Relaxed structures from a DFT study of these cases:
- a regular C-C bond with added 2 H near the interface of SiO2 on the polar faces of 4H-SiC (model 4)
- a regular C-C bond near the interface of SiO2 on the polar faces of 4H-SiC (model 4)

They can include metastable forms and reference structures, such as a clean host or a free molecule. Learned potentials proposed many of the starting structures, and made any amorphous part.

A periodic cell (C92H10O62Si118, charge +1, net moment 1 μB), relaxed in r2SCAN:
282
Lattice="11.0972 0 0 -0.4268 11.089 0 -0.2095 -0.4619 25.8273" pbc="T T T"
C 10.207 9.21 0.549
C 8.883 4.112 0.641
C 1.643 0.386 0.705
C 9.736 1.117 0.716
C 6.711 1.909 0.685
C 0.761 3.323 0.706
C 7.173 9.957 0.688
C 4.177 10.658 0.736
C 3.768 2.568 0.825
C 5.919 4.709 0.806
C 2.945 5.527 0.773
C -0.046 6.272 0.757
C 8.044 7.025 0.786
C 5.069 7.73 0.823
C 2.178 8.552 0.762
Si 6.312 0.145 1.255
Si 0.35 1.601 1.341
Si 8.45 2.364 1.296
Si 10.593 4.563 1.338
Si 1.678 6.78 1.302
Si 9.768 7.514 1.305
Si 0.801 9.741 1.306
Si 8.918 10.454 1.257
Si 3.347 0.835 1.372
Si 2.479 3.811 1.352
Si 7.626 5.298 1.368
Si 4.643 6 1.359
Si 6.769 8.231 1.382
Si 5.444 3.05 1.514
Si 3.839 8.964 1.511
C 6.351 0.124 3.194
C 0.366 1.594 3.231
C 8.472 2.344 3.21
C 10.604 4.553 3.232
C 1.664 6.786 3.217
C 9.767 7.52 3.214
C 0.796 9.722 3.211
C 8.914 10.457 3.18
C 3.357 0.842 3.262
C 5.479 3.055 3.347
C 2.492 3.808 3.252
C 7.627 5.29 3.259
C 4.658 6.013 3.261
C 6.778 8.251 3.265
C 3.812 8.982 3.345
Si 9.753 1.1 3.836
Si -0.051 6.287 3.842
Si 10.186 9.235 3.845
Si 7.205 9.981 3.843
Si 1.644 0.359 3.862
Si 6.782 1.828 3.882
Si 3.761 2.569 3.907
Si 0.786 3.321 3.865
Si 8.906 4.058 3.868
Si 5.928 4.794 3.907
Si 2.934 5.538 3.86
Si 8.065 7.02 3.869
Si 5.088 7.738 3.91
Si 2.077 8.495 3.878
Si 4.231 10.723 3.891
C 9.757 1.099 5.738
C 2.934 5.541 5.749
C -0.054 6.282 5.738
C 10.188 9.241 5.741
C 7.206 9.981 5.746
C 1.651 0.364 5.753
C 6.784 1.833 5.774
C 3.78 2.575 5.782
C 0.79 3.318 5.752
C 8.909 4.053 5.758
C 5.929 4.796 5.783
C 8.06 7.017 5.76
C 5.08 7.751 5.784
C 2.076 8.501 5.761
C 4.229 10.722 5.776
Si 8.062 0.606 6.397
Si 5.074 1.351 6.412
Si 2.071 2.094 6.392
Si 10.185 2.821 6.387
Si 7.21 3.56 6.404
Si 4.213 4.305 6.388
Si 1.223 5.046 6.37
Si 9.339 5.78 6.379
Si 6.353 6.519 6.403
Si 3.362 7.265 6.385
Si 0.369 8.006 6.379
Si 8.484 8.746 6.378
Si 5.506 9.484 6.398
Si 2.514 10.228 6.386
Si 10.614 10.965 6.378
C -0.048 -0.116 8.278
C 8.063 0.606 8.303
C 5.077 1.35 8.315
C 2.078 2.106 8.282
C 10.185 2.82 8.292
C 7.212 3.561 8.307
C 4.218 4.303 8.272
C 1.225 5.047 8.257
C 9.335 5.779 8.275
C 6.344 6.518 8.292
C 3.363 7.268 8.273
C 0.371 8.009 8.278
C 8.484 8.745 8.28
C 5.509 9.484 8.304
C 2.52 10.233 8.283
Si 1.667 0.385 8.892
Si 9.766 1.097 8.929
Si 6.788 1.839 8.933
Si 3.786 2.59 8.912
Si 0.792 3.335 8.909
Si 8.922 4.058 8.925
Si 5.917 4.787 8.906
Si 2.935 5.533 8.878
Si -0.051 6.27 8.883
Si 8.051 7.012 8.886
Si 5.066 7.757 8.909
Si 2.088 8.504 8.886
Si 10.192 9.252 8.891
Si 7.218 9.975 8.926
Si 4.226 10.71 8.929
C 2.937 5.53 10.736
C 1.681 0.401 10.771
C 9.767 1.091 10.848
C 6.795 1.839 10.845
C 3.785 2.596 10.798
C 0.782 3.343 10.794
C 8.924 4.066 10.839
C 5.91 4.778 10.798
C -0.048 6.276 10.761
C 8.046 7.009 10.762
C 5.068 7.756 10.81
C 2.088 8.509 10.769
C 10.202 9.26 10.778
C 7.225 9.973 10.845
C 4.232 10.702 10.853
Si 9.77 7.517 11.33
Si 3.388 0.893 11.425
Si 0.389 1.624 11.411
Si 5.473 3.052 11.442
Si 7.607 5.283 11.404
Si 4.616 6.017 11.389
Si 1.67 6.763 11.354
Si 6.784 8.239 11.42
Si 0.827 9.771 11.367
Si 6.378 0.114 11.458
Si 8.51 2.342 11.472
Si 2.485 3.829 11.462
Si 10.633 4.59 11.491
Si 3.771 8.959 11.458
Si 8.935 10.447 11.502
C 1.676 6.794 13.192
C 9.747 7.536 13.154
C 0.867 9.858 13.221
C 0.391 1.644 13.279
C 2.389 3.907 13.258
C 7.539 5.265 13.294
C 4.584 6.01 13.265
C 6.788 8.224 13.324
C 6.396 0.099 13.427
C 3.503 0.959 13.362
C 8.531 2.347 13.422
C 5.416 2.942 13.385
C 10.591 4.651 13.516
C 3.767 8.931 13.454
C 8.943 10.42 13.55
Si 8.108 6.995 13.809
Si 4.223 10.68 13.841
Si 1.723 0.477 13.862
Si 6.817 1.851 13.934
Si 5.78 4.751 13.888
Si 2.866 5.509 13.856
Si 0.001 6.513 13.935
Si 5.1 7.663 13.923
Si 1.891 8.464 13.939
Si 10.366 9.128 13.942
Si 9.852 1.1 14.001
C 4.177 2.216 13.951
Si 0.837 3.366 13.957
Si 8.863 4.138 13.963
Si 7.186 9.899 14.035
H 3.893 2.483 14.963
C 0.376 8.05 15.171
O 8.434 6.903 15.428
O 1.645 0.545 15.539
O 5.633 4.867 15.53
O 2.808 5.529 15.506
O 10.128 1.163 15.643
O 0.84 3.083 15.62
O 5.369 7.493 15.56
O 4.194 10.569 15.649
O 7.136 2.149 15.746
O 8.512 4.253 15.653
O 6.748 9.817 15.681
H 7.73 3.018 15.768
H 3.787 -0.234 16.07
Si 0.525 1.587 16.182
H 0.348 8.101 16.253
Si 8.426 5.702 16.505
Si 5.578 6.176 16.509
Si 5.518 10.094 16.668
Si 2.865 5.523 17.107
O 7.017 5.977 17.304
Si 6.687 1.868 17.358
O 9.767 5.671 17.387
O 6.21 0.364 17.454
O 1.414 6.12 17.538
O 4.291 6.266 17.492
O 5.447 2.834 17.595
O 0.608 1.47 17.773
O 4.88 9.171 17.821
O 3.158 4.127 17.89
Si -0.056 6.199 18.231
O 7.957 2 18.322
O -0.416 7.755 18.55
Si 4.407 3.461 18.683
O 10.476 10.387 19.109
Si 0.235 0.874 19.226
O 3.899 -0.237 19.395
Si 4.553 9.646 19.377
O 3.69 2.31 19.508
O 0.027 5.244 19.553
Si -0.056 8.945 19.592
O 5.391 4.312 19.669
O 1.553 8.989 19.721
O 10.122 1.795 19.81
Si 8.51 1.981 19.88
O 5.927 10.115 20.016
O 1.563 0.913 20.15
Si 3.177 0.973 20.207
O 2.243 6.472 20.227
O 4.002 8.407 20.246
O 7.923 3.397 20.439
Si 2.488 8.026 20.632
O 7.997 0.764 20.819
Si 1.071 5.459 20.758
Si 6.419 3.893 20.877
O 8.198 9.24 20.919
O 10.54 8.495 21.062
Si 7.057 10.35 21.125
O 1.798 4.156 21.392
O 5.782 2.58 21.562
O 8.556 6.734 21.72
O 3.659 1.045 21.755
Si 9.127 8.247 21.791
O 6.506 5.141 21.889
O 0.376 6.185 22.025
O 2.098 8.225 22.201
Si 4.566 2.146 22.521
O 6.532 10.063 22.621
Si 7.477 6.096 22.76
O 3.773 3.497 22.926
Si 2.435 4.37 22.893
Si 1.368 7.023 23.035
O 2.603 5.955 23.279
O 6.627 7.369 23.38
O 9.175 8.57 23.39
Si 6.232 8.93 23.753
O 5.207 1.535 23.879
O 8.233 5.163 23.884
O 4.625 9.016 23.946
O 7.649 2.543 24.038
O 2.964 -0.352 24.135
O 1.002 1.432 24.101
O 10.119 3.243 24.084
O 1.465 3.93 24.078
O -0.028 10.06 24.066
O 0.307 7.463 24.174
Si 10.359 8.685 24.512
Si 8.652 3.72 24.578
Si 1.468 0.001 24.677
Si 0.471 2.841 24.69
Si 6.272 2.271 24.863
Si 3.456 9.619 24.876
O 7.032 9.453 25.059
O 5.739 3.83 25.212
O 2.441 8.322 25.195
H 9.533 0.665 25.443
H 2.774 5.075 25.511
H -0.259 5.792 25.49
H 7.795 6.566 25.523
H 3.623 2.118 25.559
H 4.8 7.272 25.557

A periodic cell (C92H10O62Si118, charge +1, net moment 1 μB), relaxed in r2SCAN:
282
Lattice="11.0972 0 0 -0.4268 11.089 0 -0.2095 -0.4619 25.8273" pbc="T T T"
C 8.883 4.117 0.641
C 10.21 9.211 0.556
C 1.643 0.389 0.708
C 9.736 1.119 0.718
C 6.711 1.913 0.686
C 0.759 3.325 0.71
C 7.174 9.958 0.686
C 4.178 10.662 0.738
C 3.767 2.571 0.827
C 5.919 4.712 0.807
C 2.945 5.53 0.777
C -0.045 6.275 0.762
C 8.044 7.028 0.787
C 5.069 7.733 0.824
C 2.18 8.557 0.763
Si 6.314 0.148 1.255
Si 0.349 1.604 1.344
Si 8.45 2.368 1.297
Si 10.592 4.566 1.341
Si 1.678 6.784 1.304
Si 9.767 7.516 1.309
Si 0.803 9.744 1.31
Si 8.918 10.456 1.258
Si 3.347 0.838 1.374
Si 2.478 3.814 1.354
Si 7.626 5.301 1.369
Si 4.643 6.003 1.361
Si 6.769 8.234 1.382
Si 5.444 3.053 1.514
Si 3.84 8.967 1.512
C 6.35 0.126 3.196
C 0.364 1.597 3.234
C 8.471 2.348 3.211
C 10.603 4.556 3.236
C 1.663 6.789 3.22
C 9.765 7.522 3.218
C 0.796 9.724 3.215
C 8.912 10.46 3.182
C 3.355 0.845 3.265
C 5.478 3.058 3.349
C 2.491 3.811 3.255
C 7.625 5.292 3.261
C 4.656 6.015 3.264
C 6.777 8.254 3.266
C 3.811 8.984 3.347
Si 9.751 1.102 3.838
Si -0.052 6.29 3.845
Si 10.185 9.238 3.847
Si 7.203 9.983 3.845
Si 1.643 0.361 3.865
Si 6.78 1.831 3.884
Si 3.76 2.572 3.909
Si 0.784 3.323 3.868
Si 8.904 4.061 3.87
Si 5.925 4.797 3.909
Si 2.933 5.54 3.863
Si 8.062 7.022 3.871
Si 5.087 7.74 3.912
Si 2.076 8.497 3.881
Si 4.23 10.725 3.893
C 9.754 1.102 5.741
C -0.057 6.284 5.742
C 10.186 9.243 5.744
C 7.204 9.983 5.748
C 1.648 0.366 5.757
C 6.781 1.836 5.776
C 3.777 2.578 5.785
C 0.787 3.32 5.755
C 8.905 4.056 5.761
C 5.926 4.798 5.786
C 2.931 5.543 5.753
C 8.057 7.018 5.763
C 5.077 7.753 5.787
C 2.073 8.503 5.765
C 4.226 10.724 5.778
Si 8.058 0.608 6.399
Si 5.071 1.353 6.414
Si 2.068 2.096 6.395
Si 10.181 2.824 6.391
Si 7.206 3.563 6.407
Si 4.21 4.308 6.393
Si 1.22 5.048 6.374
Si 9.336 5.782 6.383
Si 6.35 6.521 6.408
Si 3.359 7.267 6.388
Si 0.366 8.008 6.383
Si 8.48 8.748 6.38
Si 5.503 9.486 6.401
Si 2.51 10.23 6.388
Si 10.61 10.967 6.379
C -0.054 -0.114 8.282
C 8.058 0.608 8.304
C 5.072 1.352 8.317
C 2.073 2.108 8.287
C 10.179 2.823 8.296
C 7.207 3.563 8.309
C 4.214 4.306 8.277
C 1.221 5.049 8.262
C 9.331 5.781 8.28
C 6.339 6.52 8.298
C 3.36 7.27 8.277
C 0.368 8.01 8.283
C 8.48 8.745 8.281
C 5.504 9.486 8.306
C 2.514 10.235 8.286
Si 1.661 0.388 8.891
Si 9.758 1.1 8.931
Si 6.783 1.842 8.938
Si 3.784 2.592 8.915
Si 0.785 3.337 8.912
Si 8.915 4.061 8.932
Si 5.914 4.788 8.915
Si 2.931 5.535 8.882
Si -0.056 6.271 8.888
Si 8.046 7.012 8.892
Si 5.062 7.759 8.915
Si 2.085 8.505 8.889
Si 10.186 9.252 8.891
Si 7.214 9.975 8.927
Si 4.221 10.711 8.929
C 2.932 5.532 10.742
C 1.672 0.402 10.778
C 6.789 1.84 10.842
C 3.781 2.599 10.803
C 0.774 3.346 10.8
C 8.915 4.069 10.844
C 5.905 4.778 10.807
C -0.053 6.277 10.768
C 8.039 7.009 10.768
C 5.061 7.758 10.819
C 2.086 8.509 10.776
C 10.195 9.259 10.78
C 7.221 9.971 10.838
C 9.756 1.095 10.851
C 4.227 10.704 10.851
Si 9.76 7.515 11.335
Si 3.39 0.896 11.415
Si 0.373 1.63 11.403
Si 7.601 5.283 11.425
Si 4.614 6.016 11.4
Si 1.664 6.763 11.359
Si 6.78 8.241 11.427
Si 0.819 9.763 11.354
Si 6.377 0.115 11.46
Si 8.495 2.35 11.485
Si 5.473 3.049 11.459
Si 2.481 3.832 11.461
Si 10.617 4.591 11.501
Si 3.771 8.965 11.466
Si 8.924 10.449 11.498
C 1.671 6.799 13.201
C 9.739 7.536 13.16
C 0.857 9.849 13.217
C 0.375 1.648 13.292
C 2.382 3.912 13.258
C 7.533 5.268 13.314
C 4.58 6.008 13.273
C 6.783 8.227 13.327
C 6.393 0.096 13.384
C 3.496 0.962 13.378
C 8.516 2.355 13.417
C 5.415 2.933 13.393
C 10.573 4.649 13.526
C 3.764 8.94 13.486
C 8.934 10.424 13.548
Si 1.712 0.472 13.736
Si 8.096 6.998 13.831
Si 4.246 10.688 13.85
Si 0.826 3.383 13.936
Si 5.779 4.741 13.911
Si 2.867 5.513 13.862
Si -0.007 6.513 13.934
Si 5.101 7.66 13.935
Si 1.9 8.464 13.947
Si 10.342 9.127 13.937
Si 9.803 1.112 13.982
Si 6.818 1.836 14.009
C 4.165 2.228 13.953
Si 8.833 4.13 14.033
Si 7.167 9.907 14.034
H 3.857 2.529 14.949
C 0.376 8.085 15.182
O 8.431 6.96 15.447
O 5.61 4.872 15.545
O 2.784 5.533 15.508
O 1.542 0.498 15.571
O 10.06 1.179 15.645
O 6.986 1.851 15.65
O 0.868 3.061 15.616
O 5.368 7.492 15.564
O 8.565 4.322 15.671
O 6.765 9.822 15.686
O 4.243 10.682 15.67
H 4.315 0.429 16.021
H 1.073 10.705 15.979
Si 0.378 1.671 16.231
H 0.328 8.077 16.266
Si 8.435 5.726 16.506
Si 5.582 6.182 16.522
Si 5.566 10.128 16.705
Si 2.876 5.508 17.109
Si 6.757 1.843 17.24
O 7.02 6.004 17.306
O 9.764 5.72 17.416
O 4.284 6.27 17.498
O 6.239 0.345 17.58
O 5.515 2.817 17.553
O 1.42 6.084 17.559
O 0.573 1.449 17.782
O 3.197 4.087 17.836
O 4.889 9.149 17.795
O 8.037 1.997 18.222
Si -0.049 6.196 18.256
Si 4.46 3.424 18.624
O -0.377 7.76 18.575
O 10.501 10.378 19.125
Si 0.233 0.866 19.268
O 3.921 -0.28 19.416
O 3.733 2.264 19.439
Si 4.57 9.599 19.359
O 5.388 4.3 19.64
O 0.019 5.233 19.575
Si -0.031 8.939 19.627
O 1.575 8.995 19.746
O 10.12 1.782 19.829
Si 8.496 1.972 19.802
O 5.95 10.009 20.019
O 1.593 0.923 20.132
Si 3.214 0.96 20.189
O 2.23 6.459 20.236
O 4.012 8.355 20.221
O 7.913 3.385 20.37
Si 2.503 8.007 20.64
O 7.953 0.76 20.737
Si 6.426 3.894 20.839
Si 1.065 5.447 20.777
O 8.253 9.276 20.934
O 10.571 8.491 21.096
Si 7.067 10.343 21.106
O 1.798 4.144 21.406
O 5.797 2.595 21.559
O 3.676 1.062 21.741
O 8.565 6.748 21.716
O 6.528 5.147 21.848
Si 9.146 8.255 21.808
O 0.38 6.174 22.048
O 2.12 8.211 22.21
Si 4.584 2.156 22.514
O 6.55 10.072 22.613
Si 7.478 6.101 22.741
O 3.787 3.501 22.93
Si 2.444 4.364 22.902
Si 1.379 7.018 23.048
O 2.612 5.948 23.291
O 6.624 7.374 23.362
O 9.18 8.56 23.409
Si 6.238 8.938 23.742
O 5.217 1.537 23.873
O 8.224 5.167 23.874
O 4.63 9.032 23.941
O 7.656 2.544 24.042
O 2.965 -0.344 24.137
O 0.987 1.43 24.104
O 10.123 3.262 24.086
O 1.48 3.921 24.09
O -0.022 10.056 24.07
O 0.32 7.462 24.186
Si 10.368 8.681 24.523
Si 8.652 3.729 24.576
Si 1.468 0.003 24.68
Si 0.47 2.844 24.694
Si 6.276 2.273 24.862
Si 3.461 9.626 24.875
O 7.035 9.451 25.056
O 5.741 3.832 25.214
O 2.448 8.327 25.197
H 9.534 0.668 25.445
H 2.773 5.078 25.514
H -0.26 5.795 25.494
H 7.796 6.568 25.524
H 3.622 2.121 25.561
H 4.8 7.276 25.559

A periodic cell (C92H10O62Si118, charge +1, net moment 1 μB), relaxed in r2SCAN:
282
Lattice="11.0972 0 0 -0.4268 11.089 0 -0.2095 -0.4619 25.8273" pbc="T T T"
C 8.88 4.119 0.64
C 10.206 9.214 0.555
C 1.64 0.391 0.707
C 9.733 1.121 0.717
C 6.709 1.914 0.687
C 0.757 3.327 0.709
C 7.17 9.96 0.682
C 4.175 10.663 0.736
C 3.765 2.572 0.827
C 5.918 4.713 0.808
C 2.942 5.532 0.777
C -0.048 6.277 0.76
C 8.042 7.029 0.786
C 5.066 7.734 0.822
C 2.176 8.558 0.76
Si 6.31 0.148 1.253
Si 0.346 1.605 1.343
Si 8.448 2.37 1.296
Si 10.59 4.567 1.339
Si 1.676 6.785 1.303
Si 9.765 7.518 1.307
Si 0.799 9.745 1.308
Si 8.914 10.458 1.256
Si 3.344 0.839 1.372
Si 2.475 3.815 1.353
Si 7.624 5.302 1.37
Si 4.641 6.004 1.36
Si 6.766 8.235 1.38
Si 5.441 3.054 1.514
Si 3.837 8.968 1.51
C 6.348 0.126 3.194
C 0.362 1.597 3.233
C 8.469 2.348 3.211
C 10.601 4.556 3.235
C 1.66 6.789 3.219
C 9.762 7.523 3.217
C 0.793 9.724 3.213
C 8.91 10.46 3.181
C 3.353 0.844 3.264
C 5.476 3.058 3.349
C 2.488 3.811 3.254
C 7.623 5.292 3.261
C 4.654 6.015 3.263
C 6.774 8.254 3.264
C 3.808 8.984 3.345
Si 9.749 1.102 3.837
Si -0.055 6.29 3.844
Si 10.182 9.238 3.846
Si 7.201 9.983 3.844
Si 1.641 0.361 3.863
Si 6.778 1.83 3.882
Si 3.758 2.571 3.908
Si 0.781 3.323 3.866
Si 8.902 4.06 3.87
Si 5.923 4.797 3.908
Si 2.93 5.54 3.862
Si 8.06 7.023 3.87
Si 5.084 7.74 3.91
Si 2.074 8.497 3.879
Si 4.228 10.725 3.891
C 9.752 1.1 5.741
C -0.059 6.282 5.741
C 10.183 9.242 5.743
C 7.202 9.982 5.747
C 1.646 0.365 5.755
C 6.78 1.834 5.775
C 3.775 2.576 5.784
C 0.785 3.319 5.755
C 8.903 4.054 5.76
C 5.924 4.797 5.785
C 2.929 5.541 5.752
C 8.055 7.017 5.762
C 5.075 7.751 5.785
C 2.071 8.502 5.763
C 4.224 10.722 5.777
Si 8.056 0.606 6.399
Si 5.07 1.351 6.412
Si 2.067 2.094 6.393
Si 10.178 2.822 6.389
Si 7.203 3.561 6.406
Si 4.209 4.306 6.39
Si 1.218 5.047 6.372
Si 9.333 5.781 6.381
Si 6.348 6.52 6.407
Si 3.358 7.266 6.387
Si 0.364 8.007 6.381
Si 8.478 8.746 6.38
Si 5.502 9.484 6.4
Si 2.508 10.228 6.387
Si 10.608 10.966 6.379
C -0.055 -0.117 8.282
C 8.057 0.605 8.305
C 5.072 1.348 8.313
C 2.072 2.104 8.285
C 10.177 2.819 8.296
C 7.203 3.559 8.308
C 4.212 4.303 8.275
C 1.218 5.046 8.261
C 9.328 5.778 8.279
C 6.337 6.517 8.297
C 3.358 7.267 8.276
C 0.365 8.009 8.281
C 8.478 8.743 8.281
C 5.504 9.482 8.305
C 2.513 10.231 8.284
Si 1.662 0.383 8.889
Si 9.756 1.095 8.931
Si 6.781 1.837 8.939
Si 3.785 2.588 8.91
Si 0.784 3.333 8.905
Si 8.909 4.058 8.927
Si 5.912 4.787 8.914
Si 2.931 5.533 8.878
Si -0.059 6.271 8.883
Si 8.042 7.01 8.893
Si 5.061 7.756 8.917
Si 2.083 8.502 8.888
Si 10.183 9.25 8.892
Si 7.212 9.973 8.931
Si 4.222 10.707 8.93
C 2.931 5.528 10.739
C 1.676 0.397 10.78
C 6.788 1.833 10.843
C 3.785 2.592 10.795
C 0.773 3.34 10.8
C 8.908 4.063 10.841
C 5.903 4.776 10.806
C -0.056 6.276 10.764
C 8.036 7.007 10.769
C 5.059 7.754 10.819
C 2.083 8.503 10.773
C 10.192 9.257 10.782
C 7.218 9.969 10.843
C 4.228 10.696 10.841
C 9.756 1.089 10.857
Si 9.756 7.514 11.335
Si 3.405 0.884 11.416
Si 0.375 1.617 11.39
Si 2.493 3.825 11.443
Si 7.596 5.283 11.424
Si 4.612 6.014 11.402
Si 1.664 6.76 11.357
Si 6.776 8.242 11.433
Si 0.817 9.756 11.355
Si 6.367 0.107 11.478
Si 8.49 2.343 11.488
Si 5.476 3.045 11.455
Si 10.605 4.594 11.474
Si 3.769 8.964 11.475
Si 8.917 10.442 11.508
C 2.391 3.911 13.247
C 1.666 6.792 13.201
C 9.737 7.536 13.158
C 0.856 9.85 13.218
C 0.382 1.642 13.306
C 7.529 5.266 13.314
C 4.574 6.002 13.28
C 6.78 8.229 13.332
C 6.38 0.091 13.39
C 3.515 0.952 13.358
C 8.517 2.346 13.426
C 5.418 2.932 13.381
C 10.556 4.651 13.518
C 3.756 8.933 13.459
C 8.931 10.42 13.571
Si 1.75 0.467 13.712
Si 0.806 3.403 13.774
Si 8.091 7.003 13.831
C 4.186 2.206 13.94
Si 5.777 4.734 13.911
Si 2.862 5.515 13.86
Si -0.011 6.522 13.939
Si 5.093 7.667 13.931
Si 1.907 8.464 13.942
Si 10.347 9.125 13.947
Si 9.804 1.105 13.978
Si 6.806 1.819 14.016
Si 8.818 4.122 14.031
Si 4.239 10.672 13.963
Si 7.142 9.913 14.075
H 3.948 2.438 14.973
C 0.378 8.062 15.174
O 8.436 6.959 15.445
O 5.611 4.866 15.547
O 2.735 5.432 15.526
O 1.639 0.535 15.566
O 10.141 1.205 15.643
O 5.367 7.479 15.555
O 4.177 10.622 15.63
O 6.978 1.883 15.651
O 0.903 3.072 15.688
O 8.587 4.323 15.67
O 6.724 9.847 15.703
H 2.437 0.248 16.053
H 1.675 3.526 16.079
Si 0.452 1.554 16.275
H 0.345 8.103 16.257
Si 8.45 5.727 16.503
Si 5.605 6.184 16.513
Si 5.41 10.181 16.628
Si 2.889 5.56 17.129
Si 6.697 1.827 17.234
O 7.035 5.997 17.305
O 9.787 5.722 17.405
O 4.303 6.279 17.494
O 6.183 0.347 17.571
O 5.484 2.841 17.558
O 1.43 6.136 17.563
O 0.669 1.438 17.821
O 3.155 4.104 17.823
O 4.828 9.175 17.779
O 7.992 1.991 18.209
Si -0.047 6.224 18.262
Si 4.427 3.426 18.627
O -0.402 7.774 18.591
O 10.486 10.392 19.143
Si 0.229 0.868 19.309
Si 4.556 9.627 19.331
O 3.894 -0.258 19.443
O 3.664 2.287 19.437
O 5.342 4.31 19.649
O 0.043 5.241 19.563
Si -0.042 8.951 19.641
O 1.563 9 19.747
O 10.102 1.808 19.78
Si 8.468 1.975 19.777
O 5.932 10.04 20.008
O 1.565 0.928 20.199
Si 3.193 0.975 20.214
O 2.246 6.473 20.235
O 4.011 8.383 20.216
O 7.888 3.393 20.345
Si 2.51 8.026 20.638
O 7.965 0.765 20.737
Si 6.408 3.904 20.828
Si 1.081 5.46 20.774
O 8.232 9.271 20.927
O 10.561 8.512 21.112
Si 7.052 10.35 21.094
O 1.809 4.158 21.407
O 5.79 2.602 21.555
O 8.566 6.752 21.72
O 3.662 1.093 21.759
O 6.523 5.156 21.836
Si 9.13 8.265 21.811
O 0.384 6.188 22.037
O 2.119 8.224 22.209
Si 4.583 2.177 22.523
O 6.542 10.078 22.606
Si 7.471 6.105 22.737
O 3.8 3.53 22.941
Si 2.448 4.379 22.907
Si 1.375 7.032 23.045
O 2.605 5.962 23.299
O 6.619 7.379 23.358
O 9.165 8.573 23.411
Si 6.233 8.944 23.735
O 5.215 1.547 23.876
O 8.214 5.167 23.871
O 4.625 9.034 23.939
O 7.657 2.544 24.043
O 2.961 -0.341 24.136
O 0.982 1.433 24.102
O 10.123 3.273 24.085
O 1.481 3.922 24.088
O -0.029 10.061 24.07
O 0.308 7.469 24.178
Si 10.358 8.688 24.521
Si 8.649 3.733 24.574
Si 1.463 0.006 24.678
Si 0.469 2.848 24.692
Si 6.279 2.275 24.864
Si 3.456 9.628 24.873
O 7.028 9.456 25.053
O 5.745 3.835 25.216
O 2.441 8.33 25.194
H 9.53 0.67 25.444
H 2.771 5.08 25.514
H -0.263 5.798 25.492
H 7.794 6.568 25.523
H 3.622 2.123 25.56
H 4.798 7.277 25.556
